Relaxed structures from a DFT study of interstitial H in amorphous In-Ga-Zn oxide (In:Ga:Zn = 2:2:1)

They can include metastable forms and reference structures, such as a clean host or a free molecule. Learned potentials proposed many of the starting structures, and made any amorphous part.

A periodic cell (Ga28HIn28O98Zn14, charge +1), relaxed in HSE06:
169
Lattice="13.0712 0 0 0 13.0712 0 0 0 13.0712" pbc="T T T"
O 12.763 6.28 0.08
O 7.418 12.635 0.273
Ga 7.389 5.459 0.425
Ga 1.516 5.737 0.379
Ga 11.1 10.449 0.414
O 1.42 11.989 0.43
O 7.729 7.257 0.456
O 8.803 4.262 0.57
In 10.838 5.17 0.572
O 3.369 5.777 0.77
O 7.086 10.06 0.814
In 10.966 1.033 0.911
O 3.989 3.061 1.084
O 11.618 3.32 1.108
In 6.006 8.359 1.128
O 12.444 9.35 1.095
O 10.274 11.979 1.079
O 4.313 0.016 1.217
Ga 1.045 10.33 1.154
O 6.469 1.895 1.317
O 4.369 9.915 1.275
In 5.73 11.563 1.365
Zn 4.574 4.795 1.841
Ga 4.747 1.644 1.934
O 6.572 4.981 2.044
In 12.698 7.529 2.055
O 10.907 6.472 2.241
O 9.324 1.458 2.252
In 7.959 2.988 2.264
O 1.06 6.011 2.277
In 8.708 12.502 2.383
O 1.986 9.529 2.573
O 12.147 1.089 2.671
O 0.075 11.28 2.729
In 12.565 3.134 2.828
O 5.005 7.868 2.879
Ga 3.838 9.43 3.034
O 6.841 12.076 3.074
Ga 0.148 12.899 3.467
O 3.812 4.877 3.628
Ga 1.953 5.105 3.613
H 1.971 1.432 3.746
O 4.404 1.683 3.688
O 1.897 0.467 3.799
O 9.23 4.552 3.778
Ga 9.987 6.292 3.768
O 1.159 3.49 3.883
Ga 0.827 10.067 3.925
In 7.175 5.344 4.039
O 12.769 8.619 4.041
O 4.524 11.124 4.035
O 9.859 12.35 4.108
O 6.88 3.181 4.184
O 8.38 7.088 4.168
Zn 3.884 13.051 4.342
Zn 10.84 0.914 4.439
Zn 4.757 3.349 4.602
O 11.626 3.216 4.7
In 4.064 6.879 4.673
O 3.362 8.794 4.738
Ga 6.282 11.479 4.813
O 2.028 6.178 5.097
O 12.527 0.15 5.166
Ga 9.911 3.59 5.239
O 11.045 6.745 5.18
O 5.706 5.738 5.334
O 7.717 10.382 5.259
O 1.367 11.024 5.339
Zn 7.187 1.686 5.515
O 9.348 1.851 5.453
Ga 11.767 8.444 5.539
Zn 0.233 3.249 5.731
O 6.19 0.041 5.755
In 8.456 8.423 5.771
O 10.276 9.47 5.801
In 9.439 11.406 5.824
In 3.328 10.466 5.951
O 3.349 12.675 6.217
In 1.263 13.066 6.193
O 1.545 2.102 6.499
O 4.561 3.092 6.494
O 6.597 8.064 6.529
O 9.752 4.538 6.794
O 5.341 10.743 6.754
O 13.019 4.796 7.023
Ga 5.785 6.509 7.044
O 3.985 6.875 7.039
In 1.936 5.843 7.077
In 11.27 6.063 7.133
O 12.394 7.907 7.237
O 7.502 2.272 7.423
Ga 3.032 2.667 7.41
O 9.355 12.521 7.524
In 9.513 1.532 7.565
In 4.952 12.757 7.577
Zn 6.003 3.553 7.653
Ga 6.267 9.482 7.67
O 2.543 9.819 7.726
O 9.225 7.256 7.767
O 11.555 2.032 7.87
O 6.689 5.328 8.051
O 8.002 9.888 8.187
O 0.92 12.907 8.246
O 2.462 4.202 8.258
In 8.735 5.323 8.508
O 3.557 1.444 8.695
In 3.425 8.265 8.666
Ga 12.518 0.75 8.823
In 12.487 3.743 8.778
O 1.938 6.843 8.876
Ga 12.423 8.765 8.886
Zn 8.155 11.709 8.936
O 5.451 8.482 9
O 11.005 5.358 9.1
Ga 9.043 8.615 9.066
O 6.505 12.833 9.057
Zn 7.158 1.574 9.322
O 0.053 10.364 9.295
In 2.003 11.06 9.328
O 4.003 11.847 9.276
O 10.689 9.281 9.387
O 5.798 3.043 9.59
O 9.128 1.682 9.677
Zn 1.976 1.001 9.76
O 0.282 2.09 9.899
O 11.523 12.892 9.984
In 2.262 5.186 10.117
Zn 11.4 10.921 10.218
O 8.259 4.575 10.337
Zn 4.424 1.95 10.4
O 0.301 4.659 10.444
O 12.877 7.84 10.465
O 2.754 9.215 10.504
O 8.155 8.138 10.644
O 9.175 11.787 10.649
Ga 5.339 11.918 10.553
Ga 9.944 0.363 10.719
Zn 6.235 8.725 10.76
O 6.641 10.639 10.817
Ga 6.54 4.083 10.891
O 1.618 12.504 10.907
In 11.885 6.088 11.006
O 3.78 4.34 11.24
Ga 1.391 8.231 11.327
O 5.362 0.538 11.498
In 9.282 3.2 11.551
O 2.875 1.719 11.692
O 11.162 4.042 11.68
O 7.28 2.559 11.767
O 2.144 6.589 11.75
In 12.936 2.945 11.923
O 4.256 11.23 12.038
O 12.049 11.158 12.072
Ga 0.22 12.482 12.136
O 6.123 5.299 12.174
Zn 4.273 6.218 12.22
O 10.196 6.544 12.163
O 4.961 8.155 12.242
O 9.858 1.327 12.255
Ga 9.011 7.887 12.285
In 8.121 10.957 12.275
Ga 3.646 9.548 12.435
Ga 3.07 3.321 12.633
In 3.123 12.87 12.581
O 12.676 1.043 12.693
Ga 6.678 1.117 12.709
O 9.664 9.551 12.728
O 1.859 9.183 12.895
O 1.362 3.879 13.031

A periodic cell (Ga28HIn28O98Zn14, charge +1), relaxed in r2SCAN:
169
Lattice="13.0712 0 0 0 13.0712 0 0 0 13.0712" pbc="T T T"
O 12.725 6.27 0.074
O 1.294 3.918 0.163
O 7.365 12.651 0.158
Ga 1.487 5.81 0.366
O 7.759 7.237 0.431
Ga 11.105 10.421 0.415
Ga 7.372 5.43 0.498
O 8.79 4.207 0.6
In 10.834 5.13 0.595
O 3.389 5.468 0.647
O 7.183 10.102 0.801
O 1.414 12.229 0.759
In 10.995 1.031 0.956
O 12.449 9.32 1.04
O 10.23 11.931 1.023
In 6.107 8.39 1.102
Ga 1.008 10.357 1.112
O 11.523 3.258 1.214
O 4.399 9.909 1.216
O 6.576 1.94 1.28
O 3.996 3.05 1.342
In 5.753 11.587 1.268
O 4.314 0.041 1.363
Ga 4.919 1.66 2.021
Zn 4.6 4.827 2.032
O 6.534 5.132 2.119
In 12.609 7.57 2.088
O 1.198 6.353 2.201
O 10.868 6.468 2.249
In 8.192 2.885 2.292
O 9.468 1.278 2.39
In 8.749 12.337 2.462
Ga 0.735 12.899 2.458
O 2.016 9.692 2.569
O 12.364 1.005 2.669
In 12.795 3.088 2.743
O 13.025 11.281 2.683
O 5.216 8.102 2.938
Ga 3.846 9.469 3.007
O 6.815 12.083 3.063
O 1.597 3.596 3.293
Ga 2.006 5.41 3.547
O 3.799 5.476 3.65
O 1.894 0.431 3.755
O 4.451 1.565 3.801
O 9.377 4.43 3.757
Ga 10.013 6.208 3.819
Ga 0.781 10.15 3.895
O 7.041 3.029 4.032
O 12.758 8.672 4.032
O 4.524 11.049 4.008
In 7.222 5.103 4.147
O 9.966 12.105 4.128
Zn 3.739 12.811 4.092
Zn 2.675 2.287 4.162
O 8.375 6.933 4.233
Zn 10.971 0.683 4.27
O 12.028 3.53 4.617
In 4.556 7.103 4.707
O 3.306 8.741 4.709
Ga 6.271 11.471 4.829
Zn 6.006 1.818 5.093
Ga 10.259 3.532 5.176
O 1.348 5.605 5.226
O 11.071 6.772 5.201
O 7.673 10.33 5.279
O 9.827 1.797 5.416
O 1.291 11.01 5.381
H 12.288 12.109 5.4
O 5.857 5.65 5.525
Ga 11.77 8.466 5.545
O 12.312 13.052 5.618
Zn 0.496 3.815 5.743
O 6.228 0.018 5.778
In 8.485 8.306 5.799
O 10.262 9.457 5.874
In 9.353 11.381 5.924
In 1.31 0.067 6.023
In 3.287 10.44 5.955
O 1.887 2.324 6.054
O 3.356 12.676 6.127
O 6.509 8.084 6.429
O 4.92 2.525 6.627
O 9.985 4.527 6.698
O 5.299 10.774 6.746
O 3.992 6.976 6.956
In 2.035 5.956 7.088
In 11.313 6.108 7.201
Ga 5.811 6.539 7.186
O 12.464 7.949 7.236
O 0.013 4.856 7.348
Ga 3.229 2.684 7.367
In 9.534 1.556 7.479
In 4.955 12.893 7.548
Ga 6.303 9.527 7.585
O 9.302 12.54 7.601
Zn 6.076 3.584 7.679
O 9.162 7.16 7.716
O 2.479 9.816 7.735
O 7.943 2.901 7.837
O 11.589 1.997 7.938
O 2.797 4.293 8.144
O 8.03 9.887 8.166
O 1.018 13.004 8.166
O 6.612 5.385 8.282
In 8.724 4.975 8.38
In 3.488 8.342 8.696
Ga 12.58 0.732 8.815
O 3.505 1.532 8.79
In 12.345 3.724 8.92
O 2.047 6.877 8.941
O 5.529 8.484 8.947
Ga 12.463 8.809 8.878
Ga 9.031 8.521 9.018
Zn 8.086 11.724 8.997
O 6.532 13.007 9.092
O 10.952 5.363 9.172
O 4.022 11.902 9.238
O 0.01 10.449 9.319
In 1.994 11.15 9.283
O 10.69 9.179 9.386
Zn 7.274 1.728 9.458
O 5.774 3.115 9.611
O 9.311 1.64 9.71
Zn 2.013 1.07 9.861
O 0.314 2.081 9.949
In 2.329 5.157 10.085
O 11.787 12.906 10.228
Zn 11.3 10.802 10.316
O 8.345 4.647 10.404
Zn 4.304 2.248 10.52
O 0.37 4.674 10.495
O 12.933 7.875 10.457
O 2.815 9.297 10.513
O 8.139 8.203 10.636
O 9.355 11.723 10.607
Ga 5.321 12.083 10.554
Zn 6.259 8.828 10.72
O 6.662 10.777 10.748
Ga 10.053 0.343 10.757
Ga 6.609 4.173 10.84
In 11.909 6.116 11.03
O 1.647 12.527 10.98
O 3.759 4.246 11.257
Ga 1.443 8.285 11.308
In 9.348 3.172 11.518
O 5.213 0.683 11.55
O 7.334 2.505 11.609
O 11.236 3.999 11.703
O 2.197 6.649 11.792
Ga 0.003 12.626 11.811
O 2.74 1.867 11.895
In 13.061 2.959 11.952
O 12.149 11.097 12.116
O 4.279 11.355 12.079
O 6.117 5.267 12.214
Zn 4.331 6.254 12.237
O 10.193 6.506 12.171
Ga 9.017 7.855 12.243
O 4.995 8.198 12.207
In 8.189 10.979 12.237
O 9.862 1.277 12.313
Ga 3.693 9.636 12.418
O 9.715 9.524 12.65
Ga 6.669 1.17 12.653
In 3.11 13.013 12.672
O 12.728 1.061 12.773
O 1.869 9.336 12.848
Ga 3.089 3.511 12.892

A periodic cell (Ga28HIn28O98Zn14, charge +1), relaxed in HSE06:
169
Lattice="13.0712 0 0 0 13.0712 0 0 0 13.0712" pbc="T T T"
O 1.295 3.908 0.119
O 12.712 6.257 0.069
O 7.383 12.642 0.151
Ga 1.472 5.795 0.355
O 7.743 7.247 0.426
Ga 11.105 10.43 0.417
Ga 7.364 5.441 0.508
O 8.78 4.227 0.644
In 10.822 5.129 0.599
O 3.366 5.465 0.634
O 7.169 10.099 0.785
O 1.431 12.23 0.794
In 11.004 1.033 0.959
In 6.096 8.403 1.09
O 12.45 9.332 1.051
Ga 1.017 10.361 1.125
O 10.271 11.942 1.063
O 11.534 3.266 1.216
O 4.407 9.951 1.21
O 4.346 0.042 1.324
O 6.574 1.925 1.28
O 3.998 3.054 1.317
In 5.785 11.599 1.286
Ga 4.907 1.663 1.998
Zn 4.572 4.833 2.023
O 6.502 5.173 2.115
In 12.6 7.574 2.076
O 1.166 6.34 2.194
In 8.184 2.867 2.282
O 10.879 6.462 2.256
O 9.467 1.283 2.369
In 8.791 12.345 2.481
Ga 0.739 12.892 2.482
O 2.024 9.687 2.573
O 12.369 1.004 2.675
O 13.043 11.273 2.701
In 12.764 3.081 2.764
O 5.195 8.114 2.906
Ga 3.857 9.5 2.998
O 6.864 12.064 3.057
O 1.567 3.589 3.284
Ga 1.968 5.4 3.541
O 3.755 5.489 3.628
O 1.896 0.42 3.777
O 4.439 1.574 3.775
O 9.381 4.447 3.783
Ga 10.027 6.213 3.827
Ga 0.793 10.136 3.904
O 7.051 3.05 4.014
O 12.758 8.67 4.037
O 4.548 11.064 4.001
In 7.235 5.122 4.106
Zn 3.753 12.823 4.129
Zn 2.652 2.282 4.157
O 8.395 6.946 4.232
O 9.977 12.12 4.153
Zn 10.999 0.681 4.314
O 12.02 3.521 4.631
In 4.521 7.105 4.656
O 3.329 8.765 4.703
Ga 6.287 11.477 4.815
Zn 5.978 1.848 5.08
Ga 10.254 3.545 5.194
O 1.361 5.588 5.238
O 11.082 6.762 5.214
O 7.679 10.34 5.291
O 9.846 1.808 5.436
O 5.86 5.708 5.443
O 1.312 11.003 5.382
H 12.312 12.1 5.438
Ga 11.768 8.457 5.547
O 12.343 13.041 5.641
O 6.186 0.024 5.754
Zn 0.491 3.81 5.756
In 8.486 8.305 5.798
O 10.256 9.446 5.86
In 9.363 11.366 5.922
In 1.328 0.056 6.043
In 3.294 10.433 5.965
O 1.888 2.313 6.058
O 3.36 12.66 6.145
O 6.542 8.086 6.459
O 4.907 2.599 6.596
O 9.988 4.538 6.716
O 5.301 10.756 6.755
O 3.995 6.968 6.933
In 2.062 5.932 7.086
Ga 5.81 6.527 7.125
In 11.316 6.111 7.216
O 12.443 7.956 7.244
Ga 3.232 2.683 7.365
O 0.007 4.856 7.353
In 9.538 1.548 7.484
In 4.969 12.831 7.542
Ga 6.303 9.515 7.606
O 9.309 12.54 7.578
Zn 6.09 3.571 7.692
O 9.173 7.163 7.728
O 2.5 9.822 7.746
O 7.958 2.885 7.835
O 11.571 2.009 7.973
O 2.773 4.278 8.152
O 6.631 5.384 8.212
O 8.023 9.884 8.19
O 1.011 13.015 8.173
In 8.72 4.978 8.37
In 3.48 8.332 8.693
Ga 12.582 0.747 8.822
O 3.505 1.542 8.788
In 12.347 3.736 8.921
O 2.069 6.856 8.926
Ga 12.458 8.807 8.887
O 5.503 8.496 8.959
Ga 9.032 8.52 9.025
Zn 8.101 11.728 8.982
O 6.533 12.987 9.061
O 10.963 5.367 9.179
O 4.012 11.909 9.237
O 0.019 10.442 9.319
In 1.999 11.135 9.301
Zn 7.268 1.711 9.443
O 10.689 9.181 9.39
O 5.8 3.113 9.629
O 9.292 1.616 9.719
Zn 2.012 1.068 9.858
O 0.308 2.089 9.961
In 2.305 5.151 10.087
O 11.774 12.911 10.218
Zn 11.302 10.8 10.313
O 8.352 4.627 10.383
Zn 4.322 2.228 10.51
O 0.352 4.675 10.496
O 12.935 7.864 10.454
O 2.799 9.286 10.507
O 8.145 8.211 10.648
O 9.342 11.721 10.614
Ga 5.31 12.075 10.554
Zn 6.252 8.819 10.723
Ga 10.044 0.331 10.766
O 6.637 10.77 10.767
Ga 6.632 4.156 10.866
In 11.901 6.118 11.037
O 1.627 12.526 10.979
O 3.744 4.254 11.245
Ga 1.44 8.284 11.315
O 5.264 0.672 11.521
In 9.357 3.153 11.489
O 7.355 2.518 11.648
O 11.217 4 11.714
O 2.177 6.646 11.789
Ga 13.047 12.639 11.779
O 2.788 1.841 11.89
In 13.029 2.962 11.955
O 4.23 11.363 12.046
O 12.134 11.111 12.114
O 6.126 5.27 12.21
Zn 4.319 6.242 12.231
O 10.195 6.517 12.184
O 4.977 8.201 12.223
In 8.166 10.967 12.224
O 9.892 1.283 12.307
Ga 9.016 7.863 12.257
Ga 3.688 9.645 12.426
Ga 6.681 1.158 12.655
O 9.703 9.538 12.671
In 3.089 12.997 12.682
O 12.726 1.061 12.766
O 1.866 9.347 12.847
Ga 3.086 3.501 12.869

A periodic cell (Ga28HIn28O98Zn14, charge +1), relaxed in r2SCAN:
169
Lattice="13.0712 0 0 0 13.0712 0 0 0 13.0712" pbc="T T T"
O 12.744 6.394 0.129
O 1.291 4.003 0.237
O 7.388 12.678 0.213
Ga 1.502 5.877 0.428
Ga 11.125 10.581 0.39
Ga 7.382 5.496 0.505
O 7.76 7.297 0.464
O 8.798 4.277 0.596
In 10.848 5.179 0.625
O 3.404 5.553 0.726
O 7.077 10.109 0.719
O 1.436 12.123 0.93
In 11.03 1.056 0.967
Ga 1.133 10.286 1.025
In 6.049 8.396 1.096
O 11.61 3.294 1.206
O 12.478 9.552 1.163
O 4.326 9.932 1.224
O 10.327 12.018 1.221
O 6.482 1.954 1.29
In 5.723 11.604 1.3
O 4.271 0.049 1.363
O 3.921 3.117 1.491
Ga 4.837 1.673 2.045
Zn 4.595 4.885 2.11
O 6.564 5.116 2.137
In 12.602 7.651 2.055
O 9.382 1.427 2.228
In 8.071 2.987 2.241
O 1.198 6.432 2.267
O 10.868 6.53 2.271
In 8.736 12.536 2.494
Ga 0.786 12.87 2.506
O 1.936 9.819 2.631
O 12.416 0.983 2.694
In 12.729 3.053 2.849
O 5.166 8.096 2.926
Ga 3.812 9.499 3.019
O 6.841 12.066 3.065
O 12.809 11.546 3.263
O 1.52 3.611 3.411
Ga 1.936 5.432 3.615
O 9.377 4.457 3.749
O 3.736 5.464 3.73
O 1.905 0.423 3.835
O 4.443 1.572 3.846
Ga 10.017 6.231 3.836
O 7.006 3.073 4.05
Ga 0.726 10.173 4.003
O 4.559 11.05 4.009
O 12.732 8.674 4.058
Zn 2.665 2.303 4.21
In 7.234 5.136 4.189
Zn 3.775 12.816 4.15
O 8.381 6.959 4.257
Zn 11.693 12.779 4.309
O 9.8 12.54 4.352
O 11.97 3.46 4.723
In 4.522 7.11 4.715
O 3.287 8.753 4.699
Ga 6.317 11.472 4.838
H 9.587 1.071 4.93
Zn 6.013 1.843 5.121
Ga 10.2 3.524 5.165
O 1.259 5.626 5.295
O 11.053 6.74 5.256
O 7.744 10.349 5.275
O 9.436 1.883 5.481
O 5.839 5.673 5.537
O 1.394 10.951 5.465
Ga 11.777 8.42 5.59
O 6.294 0.031 5.761
Zn 0.485 3.764 5.809
In 8.501 8.316 5.835
O 10.293 9.472 5.876
In 3.365 10.422 5.992
In 9.38 11.384 6.025
In 1.332 13.033 6.031
O 1.897 2.318 6.097
O 3.402 12.675 6.152
O 12.285 12.983 6.176
O 6.513 8.104 6.444
O 9.912 4.49 6.698
O 5.367 10.796 6.731
O 4.928 2.377 6.76
O 3.974 7 6.961
In 2.014 5.951 7.134
In 11.347 5.984 7.221
Ga 5.797 6.561 7.196
O 12.463 7.873 7.266
Ga 3.201 2.665 7.426
O 0.021 4.745 7.449
In 5.002 12.946 7.526
In 9.409 1.632 7.587
Ga 6.319 9.538 7.613
O 9.391 12.582 7.684
Zn 5.982 3.599 7.78
O 9.118 7.165 7.755
O 2.534 9.816 7.765
O 11.477 1.99 7.918
O 7.849 2.964 7.906
Ga 12.262 0.312 8.058
O 2.869 4.324 8.161
O 8.053 9.917 8.169
O 1.012 12.999 8.186
O 6.552 5.404 8.318
In 8.679 4.998 8.42
In 3.507 8.326 8.716
O 3.363 1.589 8.908
Ga 12.468 8.794 8.873
In 12.321 3.581 9.03
O 2.055 6.874 8.992
O 5.55 8.491 8.964
Ga 9.024 8.531 9.042
Zn 8.062 11.747 9.024
O 6.537 13.033 9.071
O 10.906 5.286 9.182
O 4.032 11.924 9.193
O 0.023 10.438 9.273
In 2.004 11.178 9.279
O 10.691 9.184 9.363
Zn 7.179 1.751 9.554
Zn 1.717 1.101 9.688
O 9.209 1.688 9.749
O 5.698 3.115 9.714
O 11.71 12.873 9.883
In 2.305 5.114 10.117
O 0.167 2.083 10.202
Zn 11.268 10.814 10.251
O 0.338 4.717 10.525
O 8.308 4.66 10.451
O 12.912 7.877 10.463
O 2.82 9.294 10.518
Ga 5.272 12.101 10.548
Zn 4.177 2.237 10.603
O 9.311 11.757 10.616
Ga 10.07 0.363 10.651
O 8.163 8.292 10.691
Zn 6.261 8.844 10.745
O 6.618 10.805 10.733
Ga 6.581 4.17 10.91
In 11.872 6.117 11.016
O 1.599 12.557 10.973
Ga 1.465 8.216 11.245
O 3.733 4.267 11.343
O 5.227 0.673 11.539
Ga 12.915 12.829 11.485
In 9.345 3.185 11.555
O 7.334 2.523 11.693
O 11.208 4.079 11.776
O 2.214 6.623 11.801
O 12.039 11.284 12.021
O 2.772 1.896 12.073
In 13.031 3.003 12.095
O 4.197 11.371 12.06
O 10.02 1.287 12.226
Zn 4.304 6.237 12.243
O 10.217 6.6 12.211
O 4.99 8.203 12.201
In 8.136 11.012 12.223
O 6.107 5.305 12.254
Ga 9.039 7.943 12.306
Ga 3.698 9.626 12.376
Ga 6.627 1.164 12.683
O 9.713 9.626 12.732
In 3.002 13.003 12.681
O 12.776 1.021 12.804
O 1.898 9.214 12.842
Ga 3.071 3.541 12.995

A periodic cell (Ga28HIn28O98Zn14, charge +1), relaxed in HSE06:
169
Lattice="13.0712 0 0 0 13.0712 0 0 0 13.0712" pbc="T T T"
O 12.73 6.383 0.131
O 1.279 3.989 0.196
O 7.389 12.671 0.2
Ga 1.483 5.859 0.416
Ga 11.12 10.574 0.4
Ga 7.365 5.502 0.519
O 7.744 7.301 0.457
O 8.78 4.289 0.639
In 10.834 5.172 0.634
O 3.374 5.542 0.709
O 7.076 10.112 0.718
O 1.431 12.126 0.941
In 11.033 1.06 0.965
Ga 1.133 10.286 1.031
In 6.047 8.413 1.084
O 11.587 3.299 1.238
O 12.48 9.546 1.172
O 4.337 9.974 1.216
O 10.348 12.016 1.242
O 4.299 0.048 1.331
O 6.481 1.945 1.289
In 5.755 11.617 1.316
O 3.922 3.115 1.458
Ga 4.826 1.675 2.022
In 12.592 7.643 2.048
Zn 4.563 4.885 2.097
O 6.522 5.162 2.135
O 9.385 1.411 2.223
In 8.073 2.957 2.233
O 1.171 6.419 2.26
O 10.875 6.521 2.279
In 8.781 12.523 2.525
Ga 0.789 12.864 2.523
O 1.945 9.829 2.632
O 12.422 0.978 2.685
In 12.697 3.039 2.871
O 5.147 8.111 2.892
Ga 3.825 9.531 3.007
O 6.89 12.048 3.061
O 12.821 11.544 3.284
O 1.49 3.602 3.398
Ga 1.903 5.418 3.608
O 3.698 5.476 3.708
O 4.426 1.582 3.82
O 9.381 4.471 3.78
Ga 10.03 6.234 3.848
O 1.904 0.408 3.853
O 7.02 3.089 4.028
Ga 0.736 10.164 4.007
O 4.581 11.067 3.999
In 7.242 5.152 4.143
O 12.732 8.675 4.063
Zn 2.636 2.294 4.211
Zn 3.787 12.829 4.183
O 8.399 6.97 4.258
Zn 11.711 12.777 4.335
O 9.819 12.538 4.378
O 11.959 3.442 4.739
In 4.493 7.113 4.662
O 3.311 8.777 4.688
Ga 6.329 11.476 4.825
H 9.598 1.085 4.959
Zn 5.982 1.871 5.107
Ga 10.194 3.537 5.191
O 1.274 5.609 5.303
O 11.064 6.737 5.266
O 7.746 10.359 5.29
O 9.444 1.89 5.508
O 5.843 5.729 5.455
O 1.408 10.941 5.467
Ga 11.774 8.419 5.591
O 6.245 0.034 5.736
Zn 0.476 3.761 5.82
In 8.505 8.315 5.833
O 10.285 9.47 5.864
In 3.369 10.413 5.997
In 9.384 11.374 6.027
O 1.895 2.315 6.103
In 1.342 13.011 6.05
O 3.401 12.66 6.168
O 12.311 12.999 6.197
O 6.546 8.107 6.467
O 4.918 2.449 6.729
O 9.92 4.507 6.718
O 5.366 10.776 6.736
O 3.981 6.995 6.938
In 2.045 5.934 7.125
Ga 5.8 6.552 7.135
In 11.345 6.001 7.238
O 12.441 7.889 7.273
Ga 3.204 2.667 7.422
O 0.006 4.755 7.446
In 5.015 12.881 7.519
In 9.414 1.616 7.606
Ga 6.322 9.527 7.627
O 9.383 12.577 7.668
Zn 6.003 3.591 7.791
O 9.135 7.171 7.763
O 2.555 9.822 7.773
O 11.466 1.989 7.949
O 7.871 2.951 7.916
Ga 12.283 0.332 8.077
O 2.841 4.315 8.168
O 6.578 5.407 8.248
O 8.046 9.914 8.191
O 1.019 12.989 8.197
In 8.681 4.999 8.415
In 3.502 8.319 8.71
O 3.362 1.602 8.905
Ga 12.464 8.792 8.886
In 12.326 3.6 9.018
O 2.075 6.86 8.97
O 5.527 8.508 8.973
Ga 9.029 8.532 9.047
Zn 8.074 11.746 9.025
O 6.537 13.018 9.043
O 10.915 5.29 9.191
O 4.027 11.929 9.194
O 0.039 10.424 9.29
In 2.012 11.165 9.293
O 10.693 9.19 9.37
Zn 7.172 1.736 9.548
Zn 1.726 1.093 9.697
O 5.722 3.123 9.726
O 9.197 1.661 9.763
O 11.714 12.878 9.896
In 2.28 5.118 10.114
O 0.181 2.114 10.177
Zn 11.278 10.814 10.257
O 8.319 4.644 10.437
O 0.319 4.73 10.523
O 12.915 7.862 10.461
O 2.812 9.282 10.512
Ga 5.267 12.097 10.549
Zn 4.19 2.232 10.589
O 9.307 11.756 10.629
Ga 10.073 0.352 10.667
O 8.169 8.288 10.696
Zn 6.263 8.84 10.743
O 6.609 10.805 10.752
Ga 6.605 4.159 10.931
In 11.863 6.116 11.03
O 1.589 12.553 10.978
O 3.706 4.267 11.327
Ga 1.461 8.22 11.25
O 5.271 0.674 11.508
In 9.353 3.17 11.534
Ga 12.914 12.814 11.495
O 7.353 2.535 11.723
O 11.195 4.073 11.797
O 2.197 6.625 11.797
O 12.03 11.282 12.034
O 4.16 11.38 12.027
O 2.802 1.871 12.068
In 13.015 3.001 12.068
O 10.029 1.291 12.229
O 6.109 5.306 12.249
Zn 4.292 6.227 12.24
O 10.218 6.601 12.227
O 4.98 8.211 12.214
In 8.127 11.009 12.222
Ga 9.035 7.942 12.314
Ga 3.697 9.636 12.376
Ga 6.637 1.159 12.681
O 9.701 9.628 12.747
In 2.993 12.99 12.688
O 12.76 1.032 12.783
O 1.898 9.235 12.835
Ga 3.057 3.53 12.97
